Relaxed structures from a DFT study of RuO4 adsorbed on bare NiSi(010), in the setting Pnma, whose b is the shortest axis

They can include metastable forms and reference structures, such as a clean host or a free molecule. Learned potentials proposed many of the starting structures, and made any amorphous part.

A slab (Ni40O4RuSi40), relaxed in r2SCAN+rVV10 with the first 32 atoms held:
85
Lattice="10.1792 0 0 0 11.0949 0 0 0 24" pbc="T T F"
Si 4.181 0.468 5
Si 9.271 0.468 5
Si 1.636 2.305 5
Si 6.726 2.305 5
Ni 5.048 3.819 5
Ni 10.138 3.819 5
Ni 2.503 4.502 5
Ni 7.593 4.502 5
Si 4.181 6.016 5
Si 9.271 6.016 5
Si 1.636 7.853 5
Si 6.726 7.853 5
Ni 5.048 9.367 5
Ni 10.138 9.367 5
Ni 2.503 10.049 5
Ni 7.593 10.049 5
Ni 2.586 1.046 6.674
Ni 7.676 1.046 6.674
Ni 0.041 1.728 6.674
Ni 5.131 1.728 6.674
Si 3.453 3.242 6.674
Si 8.543 3.242 6.674
Si 0.908 5.079 6.674
Si 5.998 5.079 6.674
Ni 2.586 6.593 6.674
Ni 7.676 6.593 6.674
Ni 0.041 7.276 6.674
Ni 5.131 7.276 6.674
Si 3.453 8.79 6.674
Si 8.543 8.79 6.674
Si 0.908 10.627 6.674
Si 5.998 10.627 6.674
Si 4.182 5.802 8.159
Si 9.255 5.818 8.166
Si 1.627 8.058 8.154
Si 6.715 8.052 8.175
Ni 10.086 9.475 8.333
Si 4.149 0.588 8.433
Si 9.252 0.572 8.413
Ni 5.026 3.693 8.381
Ni 10.129 3.711 8.352
Ni 2.466 4.359 8.381
Ni 7.552 4.381 8.374
Ni 5.002 9.498 8.391
Ni 2.474 10.165 8.388
Ni 7.57 10.167 8.39
Si 1.643 2.169 8.46
Si 6.727 2.181 8.452
Ni 2.575 6.609 9.496
Ni 0.029 7.258 9.541
Ni 7.658 6.619 9.581
Ni 5.106 7.254 9.554
Si 0.867 5.173 9.872
Si 5.943 5.172 9.889
Si 3.392 8.699 9.918
Si 8.514 8.709 9.897
Ni 0.039 1.678 10.144
Ni 5.072 1.671 10.238
Si 3.446 3.294 10.207
Si 8.64 3.303 10.18
Si 0.907 10.512 10.159
Si 6.033 10.594 10.191
Ni 7.674 1.101 10.322
Ni 2.495 1.108 10.407
Ni 7.557 4.94 11.446
Ni 2.475 5.046 11.45
Ni 5.038 8.937 11.433
Si 1.686 7.347 11.464
Ni 10.078 8.844 11.488
Si 6.679 2.783 11.567
Ni 4.966 4.196 11.586
Ni 10.043 4.319 11.607
Si 4.316 6.447 11.558
Si 9.294 6.513 11.559
Si 6.837 7.49 11.565
Ni 7.562 9.722 11.588
Ni 2.388 9.581 11.711
Si 4.192 0.041 11.785
Si 9.319 0.067 11.774
Si 1.569 2.888 11.812
O 10.17 0.607 13.024
Ru 2.028 0.54 13.098
O 4.026 0.653 13.271
O 1.9 2.465 13.345
O 1.959 9.889 13.455

A slab (Ni40O4RuSi40), relaxed in r2SCAN+rVV10 with the first 32 atoms held:
85
Lattice="10.1792 0 0 0 11.0949 0 0 0 24" pbc="T T F"
Si 4.181 0.468 5
Si 9.271 0.468 5
Si 1.636 2.305 5
Si 6.726 2.305 5
Ni 5.048 3.819 5
Ni 10.138 3.819 5
Ni 2.503 4.502 5
Ni 7.593 4.502 5
Si 4.181 6.016 5
Si 9.271 6.016 5
Si 1.636 7.853 5
Si 6.726 7.853 5
Ni 5.048 9.367 5
Ni 10.138 9.367 5
Ni 2.503 10.049 5
Ni 7.593 10.049 5
Ni 2.586 1.046 6.674
Ni 7.676 1.046 6.674
Ni 0.041 1.728 6.674
Ni 5.131 1.728 6.674
Si 3.453 3.242 6.674
Si 8.543 3.242 6.674
Si 0.908 5.079 6.674
Si 5.998 5.079 6.674
Ni 2.586 6.593 6.674
Ni 7.676 6.593 6.674
Ni 0.041 7.276 6.674
Ni 5.131 7.276 6.674
Si 3.453 8.79 6.674
Si 8.543 8.79 6.674
Si 0.908 10.627 6.674
Si 5.998 10.627 6.674
Si 4.152 5.798 8.154
Si 9.26 5.817 8.178
Si 1.627 8.024 8.181
Si 6.725 8.061 8.151
Ni 5.007 9.478 8.35
Si 4.17 0.561 8.397
Si 6.706 2.195 8.435
Ni 5 3.699 8.39
Ni 10.145 3.704 8.359
Ni 2.465 4.348 8.434
Ni 7.537 4.387 8.371
Ni 10.112 9.492 8.369
Ni 2.488 10.143 8.352
Ni 7.59 10.171 8.36
Si 9.272 0.614 8.47
Si 1.643 2.171 8.475
Ni 7.633 6.621 9.547
Ni 5.11 7.253 9.489
Ni 2.573 6.592 9.6
Ni 0.022 7.257 9.576
Si 0.846 5.158 9.909
Si 5.887 5.159 9.915
Si 3.412 8.692 9.873
Si 8.494 8.711 9.877
Si 6.04 10.565 10.148
Ni 2.65 1.04 10.218
Ni 5.142 1.634 10.161
Si 8.623 3.372 10.165
Si 0.974 10.608 10.156
Ni 7.654 1.135 10.309
Si 3.55 3.369 10.307
Ni 0.046 1.721 10.354
Ni 7.529 4.976 11.413
Ni 5.041 8.844 11.421
Ni 10.101 8.956 11.444
Si 9.255 6.544 11.547
Si 4.204 6.583 11.5
Si 6.825 7.443 11.538
Si 9.253 0.042 11.628
Si 6.615 2.785 11.617
Ni 2.403 5.135 11.636
Si 1.679 7.45 11.572
Ni 2.431 9.639 11.567
Ni 7.534 9.698 11.58
Ni 9.957 4.361 11.686
Si 4.226 10.988 11.75
Ni 5.023 4.532 11.878
Si 1.387 2.501 12.107
Ru 3.866 2.278 12.417
O 1.25 3.995 12.815
O 5.684 3.007 12.971
O 2.12 1.48 13.108
O 4.563 0.531 13.179

A slab (Ni40O4RuSi40), relaxed in r2SCAN+rVV10 with the first 32 atoms held:
85
Lattice="10.1792 0 0 0 11.0949 0 0 0 24" pbc="T T F"
Si 4.181 0.468 5
Si 9.271 0.468 5
Si 1.636 2.305 5
Si 6.726 2.305 5
Ni 5.048 3.819 5
Ni 10.138 3.819 5
Ni 2.503 4.502 5
Ni 7.593 4.502 5
Si 4.181 6.016 5
Si 9.271 6.016 5
Si 1.636 7.853 5
Si 6.726 7.853 5
Ni 5.048 9.367 5
Ni 10.138 9.367 5
Ni 2.503 10.049 5
Ni 7.593 10.049 5
Ni 2.586 1.046 6.674
Ni 7.676 1.046 6.674
Ni 0.041 1.728 6.674
Ni 5.131 1.728 6.674
Si 3.453 3.242 6.674
Si 8.543 3.242 6.674
Si 0.908 5.079 6.674
Si 5.998 5.079 6.674
Ni 2.586 6.593 6.674
Ni 7.676 6.593 6.674
Ni 0.041 7.276 6.674
Ni 5.131 7.276 6.674
Si 3.453 8.79 6.674
Si 8.543 8.79 6.674
Si 0.908 10.627 6.674
Si 5.998 10.627 6.674
Si 1.66 7.932 8.224
Si 4.197 5.95 8.301
Si 9.241 5.948 8.267
Si 6.732 7.907 8.299
Ni 10.117 9.387 8.271
Ni 2.52 10.073 8.339
Ni 7.575 10.083 8.332
Si 4.193 0.505 8.377
Si 9.262 0.489 8.363
Si 1.609 2.27 8.361
Si 6.68 2.283 8.386
Ni 5.012 3.793 8.403
Ni 10.115 3.782 8.361
Ni 2.461 4.454 8.368
Ni 7.564 4.472 8.404
Ni 5.06 9.419 8.403
Ni 0.061 7.304 9.707
Ni 2.556 6.575 9.79
Ni 7.699 6.665 9.939
Ni 5.172 7.269 9.904
Ni 2.574 1.03 10.03
Ni 7.658 1.063 9.977
Si 8.621 3.164 10
Si 0.769 5.164 10
Si 5.987 5.155 10.024
Si 3.427 8.702 9.957
Si 8.626 8.846 9.972
Si 0.881 10.537 9.958
Ni 0.11 1.611 10.106
Si 3.307 3.212 10.117
Ni 5.048 1.709 10.16
Si 6.16 10.524 10.203
Si 4.163 0.125 11.511
Ni 4.812 4.066 11.518
Ni 7.655 4.618 11.464
Ni 2.325 4.675 11.52
Ni 0.104 8.975 11.604
Ni 4.993 9.115 11.558
Ni 2.386 9.917 11.559
Ni 7.98 10.116 11.642
Si 4.068 6.263 11.684
Si 9.308 6.736 11.726
Si 1.914 7.65 11.713
Si 7.017 8.051 11.695
Si 6.378 2.493 11.769
Si 1.249 2.673 11.847
Ni 10.033 4.543 12.018
Si 0.453 0.202 12.209
Ru 8.745 2.337 12.213
O 9.051 0.332 12.664
O 1.327 1.421 12.979
O 8.591 4.086 13.03
O 6.931 1.872 13.131

A slab (Ni40O4RuSi40, net moment 1 μB), relaxed in r2SCAN+rVV10 with the first 32 atoms held:
85
Lattice="10.1792 0 0 0 11.0949 0 0 0 24" pbc="T T F"
Si 4.181 0.468 5
Si 9.271 0.468 5
Si 1.636 2.305 5
Si 6.726 2.305 5
Ni 5.048 3.819 5
Ni 10.138 3.819 5
Ni 2.503 4.502 5
Ni 7.593 4.502 5
Si 4.181 6.016 5
Si 9.271 6.016 5
Si 1.636 7.853 5
Si 6.726 7.853 5
Ni 5.048 9.367 5
Ni 10.138 9.367 5
Ni 2.503 10.049 5
Ni 7.593 10.049 5
Ni 2.586 1.046 6.674
Ni 7.676 1.046 6.674
Ni 0.041 1.728 6.674
Ni 5.131 1.728 6.674
Si 3.453 3.242 6.674
Si 8.543 3.242 6.674
Si 0.908 5.079 6.674
Si 5.998 5.079 6.674
Ni 2.586 6.593 6.674
Ni 7.676 6.593 6.674
Ni 0.041 7.276 6.674
Ni 5.131 7.276 6.674
Si 3.453 8.79 6.674
Si 8.543 8.79 6.674
Si 0.908 10.627 6.674
Si 5.998 10.627 6.674
Si 4.17 5.815 8.174
Si 9.261 5.81 8.154
Si 1.635 8.068 8.157
Si 6.71 8.052 8.164
Ni 7.542 4.393 8.333
Ni 7.586 10.156 8.347
Si 1.602 2.187 8.435
Si 6.707 2.202 8.413
Ni 5.026 3.702 8.389
Ni 10.108 3.705 8.389
Ni 2.456 4.371 8.389
Ni 5.008 9.489 8.375
Ni 10.1 9.511 8.381
Ni 2.482 10.174 8.377
Si 4.18 0.592 8.451
Si 9.278 0.606 8.461
Ni 2.561 6.615 9.548
Ni 7.663 6.613 9.539
Ni 0.029 7.261 9.493
Ni 5.114 7.25 9.577
Si 0.848 5.171 9.919
Si 5.973 5.16 9.894
Si 3.397 8.696 9.887
Si 8.501 8.698 9.873
Ni 7.676 1.096 10.139
Ni 2.531 1.101 10.233
Si 3.483 3.272 10.192
Si 8.539 3.354 10.167
Si 0.901 10.579 10.206
Si 6.1 10.567 10.178
Ni 5.127 1.674 10.319
Ni 10.134 1.671 10.408
Ni 2.5 4.936 11.43
Ni 10.112 8.824 11.446
Ni 5.014 8.93 11.438
Ni 7.53 5.024 11.492
Si 9.323 6.52 11.462
Ni 5.017 4.147 11.582
Si 4.296 6.38 11.562
Si 1.771 7.42 11.555
Si 6.749 7.355 11.557
Ni 7.498 9.549 11.61
Ni 2.421 9.671 11.584
Si 4.136 11.084 11.56
Ni 10.02 4.287 11.702
Si 1.647 2.742 11.798
Si 6.765 2.698 11.782
Si 9.206 10.979 11.827
O 7.596 2.135 13.024
Ru 9.67 2.219 13.074
O 1.501 2.112 13.274
O 9.555 0.288 13.356
O 9.528 3.966 13.442

A slab (Ni40O4RuSi40), relaxed in rev-vdW-DF2 with the first 32 atoms held:
85
Lattice="10.2708 0 0 0 11.1947 0 0 0 24.216" pbc="T T F"
Si 4.219 0.472 5.045
Si 9.354 0.472 5.045
Si 1.651 2.326 5.045
Si 6.787 2.326 5.045
Ni 5.093 3.853 5.045
Ni 10.229 3.853 5.045
Ni 2.526 4.543 5.045
Ni 7.661 4.543 5.045
Si 4.219 6.07 5.045
Si 9.354 6.07 5.045
Si 1.651 7.924 5.045
Si 6.787 7.924 5.045
Ni 5.093 9.451 5.045
Ni 10.229 9.451 5.045
Ni 2.526 10.139 5.045
Ni 7.661 10.139 5.045
Ni 2.609 1.055 6.734
Ni 7.745 1.055 6.734
Ni 0.041 1.744 6.734
Ni 5.177 1.744 6.734
Si 3.484 3.271 6.734
Si 8.62 3.271 6.734
Si 0.916 5.125 6.734
Si 6.052 5.125 6.734
Ni 2.609 6.652 6.734
Ni 7.745 6.652 6.734
Ni 0.041 7.341 6.734
Ni 5.177 7.341 6.734
Si 3.484 8.869 6.734
Si 8.62 8.869 6.734
Si 0.916 10.723 6.734
Si 6.052 10.723 6.734
Si 9.335 5.874 8.232
Si 1.644 8.128 8.239
Si 6.759 8.11 8.245
Si 4.195 5.883 8.255
Ni 7.61 4.431 8.406
Ni 5.051 9.572 8.441
Ni 7.648 10.243 8.422
Ni 2.501 10.262 8.45
Si 4.205 0.598 8.524
Si 9.346 0.609 8.53
Si 1.602 2.205 8.506
Si 6.752 2.218 8.486
Ni 5.069 3.742 8.456
Ni 10.197 3.744 8.459
Ni 2.478 4.41 8.464
Ni 10.192 9.597 8.451
Ni 7.73 6.676 9.641
Ni 0.029 7.321 9.594
Ni 2.582 6.68 9.664
Ni 5.156 7.31 9.689
Si 8.588 8.779 9.948
Si 0.865 5.209 10.003
Si 6.031 5.199 9.973
Si 3.442 8.784 9.97
Ni 7.739 1.102 10.228
Si 8.63 3.391 10.249
Ni 2.549 1.113 10.317
Si 3.529 3.306 10.27
Si 0.917 10.662 10.292
Si 6.139 10.66 10.256
Ni 5.176 1.686 10.406
Ni 10.22 1.677 10.491
Ni 2.523 4.957 11.541
Ni 7.601 5.071 11.591
Si 9.421 6.56 11.583
Ni 10.202 8.901 11.56
Ni 5.057 9.031 11.555
Si 4.168 0.017 11.694
Ni 5.073 4.168 11.681
Si 4.348 6.401 11.692
Si 6.813 7.442 11.682
Si 1.81 7.514 11.693
Ni 7.562 9.647 11.69
Ni 2.453 9.771 11.682
Ni 10.124 4.319 11.811
Si 1.659 2.743 11.878
Si 6.84 2.725 11.868
Si 9.276 11.084 11.9
O 7.705 2.185 13.125
Ru 9.748 2.243 13.203
O 9.618 0.312 13.446
O 1.485 2.116 13.372
O 9.699 3.996 13.575

A slab (Ni40O4RuSi40, net moment 0.7 μB), relaxed in vdW-DF2 with the first 32 atoms held:
85
Lattice="10.5823 0 0 0 11.5342 0 0 0 24.9504" pbc="T T F"
Si 4.347 0.486 5.198
Si 9.638 0.486 5.198
Si 1.701 2.396 5.198
Si 6.992 2.396 5.198
Ni 5.248 3.97 5.198
Ni 10.54 3.97 5.198
Ni 2.602 4.68 5.198
Ni 7.894 4.68 5.198
Si 4.347 6.254 5.198
Si 9.638 6.254 5.198
Si 1.701 8.164 5.198
Si 6.992 8.164 5.198
Ni 5.248 9.738 5.198
Ni 10.54 9.738 5.198
Ni 2.602 10.447 5.198
Ni 7.894 10.447 5.198
Ni 2.688 1.087 6.938
Ni 7.98 1.087 6.938
Ni 0.043 1.796 6.938
Ni 5.334 1.796 6.938
Si 3.59 3.37 6.938
Si 8.881 3.37 6.938
Si 0.944 5.28 6.938
Si 6.236 5.28 6.938
Ni 2.688 6.854 6.938
Ni 7.98 6.854 6.938
Ni 0.043 7.564 6.938
Ni 5.334 7.564 6.938
Si 3.59 9.138 6.938
Si 8.881 9.138 6.938
Si 0.944 11.048 6.938
Si 6.236 11.048 6.938
Si 4.3 6.129 8.547
Si 9.602 6.091 8.491
Si 1.717 8.312 8.535
Si 6.956 8.313 8.523
Si 4.322 0.546 8.737
Si 1.639 2.325 8.723
Si 6.929 2.364 8.651
Ni 5.24 3.934 8.675
Ni 10.535 3.933 8.694
Ni 2.586 4.561 8.722
Ni 7.869 4.576 8.654
Ni 5.244 9.85 8.692
Ni 10.542 9.876 8.711
Ni 2.608 10.496 8.66
Ni 7.903 10.502 8.664
Si 9.634 0.571 8.771
Ni 0.035 7.512 9.905
Ni 7.964 6.909 10.001
Ni 2.67 6.909 10.141
Ni 5.31 7.517 10.091
Si 8.899 9.022 10.232
Si 0.921 5.383 10.334
Si 6.241 5.379 10.27
Si 3.588 9.059 10.274
Ni 7.95 1.222 10.369
Si 3.655 3.302 10.499
Si 8.917 3.467 10.54
Si 6.389 11.04 10.54
Ni 2.603 1.145 10.554
Ni 5.35 1.704 10.636
Si 0.915 11.005 10.603
Ni 10.478 1.641 10.822
Ni 2.635 4.85 11.803
Ni 5.261 9.513 11.838
Ni 5.254 4.183 11.925
Ni 7.848 5.192 11.912
Si 9.736 6.693 11.928
Ni 10.563 9.104 11.93
Ni 2.596 10.233 11.931
Ni 7.803 9.866 12.003
Si 4.347 0.138 12.064
Ni 10.453 4.388 12.126
Si 4.443 6.394 12.09
Si 6.849 7.623 12.117
Si 1.706 2.712 12.232
Si 7.07 2.784 12.182
Si 2.062 7.994 12.203
Si 9.596 11.232 12.383
O 7.906 2.197 13.434
Ru 10.025 2.257 13.601
O 1.512 2.093 13.729
O 9.884 0.265 13.878
O 9.978 4.054 13.925

A slab (Ni40O4RuSi40), relaxed in rev-vdW-DF2 with the first 32 atoms held:
85
Lattice="10.2708 0 0 0 11.1947 0 0 0 24.216" pbc="T T F"
Si 4.219 0.472 5.045
Si 9.354 0.472 5.045
Si 1.651 2.326 5.045
Si 6.787 2.326 5.045
Ni 5.093 3.853 5.045
Ni 10.229 3.853 5.045
Ni 2.526 4.543 5.045
Ni 7.661 4.543 5.045
Si 4.219 6.07 5.045
Si 9.354 6.07 5.045
Si 1.651 7.924 5.045
Si 6.787 7.924 5.045
Ni 5.093 9.451 5.045
Ni 10.229 9.451 5.045
Ni 2.526 10.139 5.045
Ni 7.661 10.139 5.045
Ni 2.609 1.055 6.734
Ni 7.745 1.055 6.734
Ni 0.041 1.744 6.734
Ni 5.177 1.744 6.734
Si 3.484 3.271 6.734
Si 8.62 3.271 6.734
Si 0.916 5.125 6.734
Si 6.052 5.125 6.734
Ni 2.609 6.652 6.734
Ni 7.745 6.652 6.734
Ni 0.041 7.341 6.734
Ni 5.177 7.341 6.734
Si 3.484 8.869 6.734
Si 8.62 8.869 6.734
Si 0.916 10.723 6.734
Si 6.052 10.723 6.734
Si 9.312 6.014 8.347
Si 1.664 7.99 8.308
Ni 10.207 9.472 8.349
Si 4.215 0.506 8.441
Si 9.332 0.49 8.431
Si 1.604 2.292 8.434
Ni 10.202 3.825 8.431
Ni 2.478 4.501 8.432
Si 4.222 6.02 8.387
Si 6.772 7.96 8.383
Ni 2.541 10.155 8.407
Ni 7.639 10.165 8.398
Si 6.73 2.304 8.454
Ni 5.056 3.835 8.466
Ni 7.63 4.511 8.473
Ni 5.101 9.5 8.472
Ni 0.056 7.368 9.812
Ni 2.572 6.631 9.9
Ni 7.767 6.72 10.038
Ni 5.215 7.323 10.034
Si 3.473 8.785 10.046
Si 0.904 10.64 10.039
Ni 2.595 1.053 10.108
Ni 7.73 1.075 10.054
Si 8.704 3.196 10.077
Si 0.776 5.203 10.094
Si 6.044 5.19 10.106
Si 8.693 8.925 10.054
Ni 0.092 1.612 10.195
Ni 5.099 1.727 10.222
Si 3.356 3.247 10.166
Si 6.202 10.641 10.257
Ni 7.719 4.651 11.549
Si 4.192 0.166 11.622
Ni 4.838 4.101 11.614
Ni 2.337 4.654 11.617
Ni 5.058 9.254 11.643
Ni 2.423 10.012 11.645
Ni 0.097 9.078 11.698
Ni 8.009 10.193 11.733
Si 4.066 6.286 11.813
Si 1.928 7.748 11.828
Si 7.05 8.105 11.8
Si 6.398 2.519 11.876
Si 1.234 2.647 11.944
Si 9.395 6.776 11.851
Ni 10.127 4.559 12.123
Si 0.375 0.155 12.326
Ru 8.785 2.36 12.312
O 9.056 0.353 12.767
O 1.296 1.37 13.077
O 8.659 4.114 13.135
O 6.964 1.9 13.248

A slab (Ni40O4RuSi40), relaxed in vdW-DF2 with the first 32 atoms held:
85
Lattice="10.5823 0 0 0 11.5342 0 0 0 24.9504" pbc="T T F"
Si 4.347 0.486 5.198
Si 9.638 0.486 5.198
Si 1.701 2.396 5.198
Si 6.992 2.396 5.198
Ni 5.248 3.97 5.198
Ni 10.54 3.97 5.198
Ni 2.602 4.68 5.198
Ni 7.894 4.68 5.198
Si 4.347 6.254 5.198
Si 9.638 6.254 5.198
Si 1.701 8.164 5.198
Si 6.992 8.164 5.198
Ni 5.248 9.738 5.198
Ni 10.54 9.738 5.198
Ni 2.602 10.447 5.198
Ni 7.894 10.447 5.198
Ni 2.688 1.087 6.938
Ni 7.98 1.087 6.938
Ni 0.043 1.796 6.938
Ni 5.334 1.796 6.938
Si 3.59 3.37 6.938
Si 8.881 3.37 6.938
Si 0.944 5.28 6.938
Si 6.236 5.28 6.938
Ni 2.688 6.854 6.938
Ni 7.98 6.854 6.938
Ni 0.043 7.564 6.938
Ni 5.334 7.564 6.938
Si 3.59 9.138 6.938
Si 8.881 9.138 6.938
Si 0.944 11.048 6.938
Si 6.236 11.048 6.938
Si 4.238 0.416 8.589
Si 9.645 0.414 8.623
Si 1.68 2.434 8.624
Si 6.985 2.464 8.621
Si 9.602 6.211 8.627
Si 1.674 8.172 8.617
Si 6.925 8.213 8.607
Ni 10.556 9.764 8.636
Ni 7.886 10.421 8.62
Ni 5.263 4.016 8.674
Ni 10.515 4.005 8.698
Ni 2.614 4.639 8.653
Si 4.369 6.222 8.669
Ni 5.236 9.798 8.697
Ni 2.588 10.35 8.73
Ni 7.851 4.668 8.763
Ni 8.007 1.083 10.126
Ni 5.327 1.705 10.114
Ni 0.111 1.761 10.226
Ni 2.66 6.79 10.241
Ni 7.961 6.968 10.239
Ni 0.024 7.571 10.241
Si 8.874 3.208 10.332
Si 3.701 3.288 10.295
Ni 2.681 1.151 10.38
Si 0.8 5.379 10.421
Ni 5.419 7.504 10.358
Si 3.654 8.94 10.428
Si 8.905 9.174 10.358
Si 6.318 11.122 10.432
Si 0.886 11.076 10.459
Si 6.15 5.325 10.619
Ni 1.968 3.841 11.668
Ni 8.151 4.961 11.67
Ni 2.609 10.345 11.825
Ni 5.283 9.763 11.87
Si 4.331 0.4 11.984
Ni 4.405 4.586 12.046
Ni 8.001 10.49 11.965
Si 1.872 8.091 12.101
Si 7.102 8.328 12.101
Ni 10.574 9.432 12.058
Si 9.406 7.151 12.304
Si 0.577 2.293 12.529
Ru 8.797 2.606 12.652
Ni 10.51 4.887 12.711
Si 5.305 2.571 12.77
Si 2.322 5.766 12.872
O 8.859 0.475 13.103
O 6.775 2.351 13.338
O 8.748 4.454 13.377
Si 10.299 11.237 13.401
O 0.861 0.951 13.531
